Relaxed point defects in MgBe3Te4 (I-42m)

Each is one defect in a periodic cell, named by the atoms that it adds and removes. Nearby atoms may have rearranged, and its site needn't be the most stable one. Unless it was free, the lattice is the bulk crystal's, which may come from another functional.

One interstitial H atom (Be18HMg6Te24, charge +1), loosely relaxed in r2SCAN+rVV10:
49
Lattice="2.9309 -8.7926 -5.8039 2.9309 8.7926 -5.8039 8.7926 -2.9309 5.8039" pbc="T T T"
Be 5.875 -2.903 -8.752
Be 5.751 3.07 -8.656
Be 9.068 -0.33 -8.415
Te 4.502 -4.432 -7.396
Te 4.526 1.379 -7.351
Te 7.201 -1.34 -7.33
Be 5.894 -5.723 -5.909
Mg 8.808 -2.931 -5.768
Be 11.745 -0.002 -5.771
Be 5.875 0.059 -5.788
Mg 2.934 2.956 -5.798
Mg 8.784 2.956 -5.775
Te 4.284 -6.931 -4.483
Te 4.53 -1.305 -4.266
Te 4.531 4.541 -4.26
Te 7.191 -4.504 -4.244
Te 13.052 -4.49 -4.241
Te 10.381 -1.314 -4.242
Te 7.212 1.379 -4.238
H 5.402 -7.602 -3.373
Be 8.81 -5.842 -2.924
Be 5.862 -2.888 -2.904
Be 11.716 -2.896 -2.892
Be 2.938 0.039 -2.921
Be 8.793 0.03 -2.889
Be 5.87 2.964 -2.893
Te 10.122 -4.245 -1.553
Te 1.628 -1.571 -1.556
Te 10.165 -10.102 -1.532
Te 7.466 -7.422 -1.515
Te 4.293 -4.256 -1.542
Te 7.444 -1.558 -1.544
Te 4.268 1.622 -1.547
Te 10.14 1.612 -1.532
Te 7.457 4.305 -1.537
Mg 11.672 5.763 -0.069
Mg 11.721 -5.799 -0.005
Be 2.936 -2.931 0.001
Be 8.787 -2.9 -0.005
Mg 5.873 0.052 -0.018
Be 8.792 2.951 0
Te 10.1 -7.368 1.539
Te 7.46 -4.25 1.549
Te 4.337 -1.601 1.529
Te 10.136 -1.562 1.543
Te 7.45 1.612 1.544
Be 8.772 -5.82 2.921
Be 5.905 -2.937 2.918
Be 8.802 0.029 2.882

One interstitial H atom (Be18HMg6Te24, charge -1), loosely relaxed in r2SCAN+rVV10:
49
Lattice="2.9309 -8.7926 -5.8039 2.9309 8.7926 -5.8039 8.7926 -2.9309 5.8039" pbc="T T T"
Be 5.897 -2.915 -8.713
Be 5.781 2.881 -8.717
Te 7.183 -1.301 -7.356
Te 4.591 -4.486 -7.346
Te 4.39 1.402 -7.288
Be 11.659 -0.113 -5.854
Be 5.835 -5.917 -5.819
Mg 8.73 -2.946 -5.828
Be 5.767 -0.001 -5.83
Mg 8.733 2.875 -5.823
Be 5.836 5.817 -5.821
Te 4.443 -7.242 -4.295
Te 7.19 -4.576 -4.274
Te 13.045 -4.524 -4.255
Te 4.487 -1.428 -4.279
Te 10.312 -1.388 -4.256
Te 7.137 1.3 -4.272
Te 4.55 4.487 -4.247
Be 11.673 2.883 -2.963
Be 5.824 -8.789 -2.939
Be 8.784 -5.909 -2.921
Be 5.839 -2.997 -2.925
Be 11.7 -2.939 -2.894
Be 2.916 -0.121 -2.886
Be 8.735 -0.042 -2.932
Be 5.825 2.881 -2.897
Be 8.727 5.851 -2.878
Te 10.044 -10.174 -1.595
Te 7.408 -7.47 -1.57
Te 4.234 -4.323 -1.576
Te 10.11 -4.33 -1.563
Te 7.404 -1.632 -1.555
Te 10.06 1.584 -1.639
Te 7.371 4.266 -1.57
Te 1.524 -1.659 -1.54
Te 4.242 1.508 -1.548
Be 8.744 2.95 -0.05
Mg 11.613 5.865 -0.082
Mg 11.68 -5.94 -0.037
Be 8.736 -3.014 -0.031
Mg 5.859 -0.037 0.016
Mg 11.499 0.104 0.156
H 10.341 1.146 1.301
Te 10.077 -7.51 1.498
Te 7.371 -4.318 1.52
Te 10.136 -1.805 1.54
Te 4.227 -1.603 1.521
Te 7.432 1.6 1.494
Be 9.535 0.489 2.189

One interstitial H atom (Be18HMg6Te24, atomic moments summing to 0.6 μB), loosely relaxed in r2SCAN+rVV10:
49
Lattice="2.9309 -8.7926 -5.8039 2.9309 8.7926 -5.8039 8.7926 -2.9309 5.8039" pbc="T T T"
Be 5.887 -2.86 -8.754
Be 9.023 -0.212 -8.522
Te 4.524 -4.406 -7.428
Te 7.223 -1.351 -7.316
Te 4.541 1.386 -7.347
Be 5.845 -5.72 -5.877
Mg 2.937 -2.897 -5.797
Mg 8.797 -2.931 -5.752
Be 5.883 0.032 -5.801
Mg 2.944 2.954 -5.796
Te 4.195 -6.842 -4.53
Te 13.066 -4.459 -4.266
Te 4.528 -1.305 -4.251
Te 4.536 4.548 -4.257
Te 7.197 -4.515 -4.225
Te 10.395 -1.311 -4.242
Te 7.206 1.375 -4.236
H 5.444 -8.072 -3.574
Be 8.802 -5.855 -2.883
Be 2.854 -5.716 -2.87
Be 5.87 -2.895 -2.895
Be 11.733 -2.888 -2.887
Be 2.933 0.035 -2.899
Be 8.802 0.033 -2.89
Be 5.861 2.96 -2.88
Te 10.121 -10.093 -1.572
Te 7.491 -7.428 -1.485
Te 4.296 -4.241 -1.527
Te 10.143 -4.242 -1.542
Te 1.608 -1.547 -1.521
Te 7.449 -1.546 -1.536
Te 4.254 1.629 -1.525
Te 10.14 1.617 -1.517
Te 7.448 4.307 -1.527
Be 8.828 -8.754 0.039
Mg 5.864 -5.848 0.011
Be 2.953 -2.913 0.012
Be 8.795 -2.902 0
Mg 5.849 0.038 0.01
Be 8.789 2.962 0.01
Te 4.358 -1.639 1.549
Te 7.445 1.62 1.545
Te 10.09 -7.342 1.584
Te 7.463 -4.253 1.552
Te 10.138 -1.558 1.551
Be 8.767 -5.797 2.936
Be 5.893 -2.943 2.899
Be 8.795 0.038 2.889
Mg 8.743 -2.924 5.74
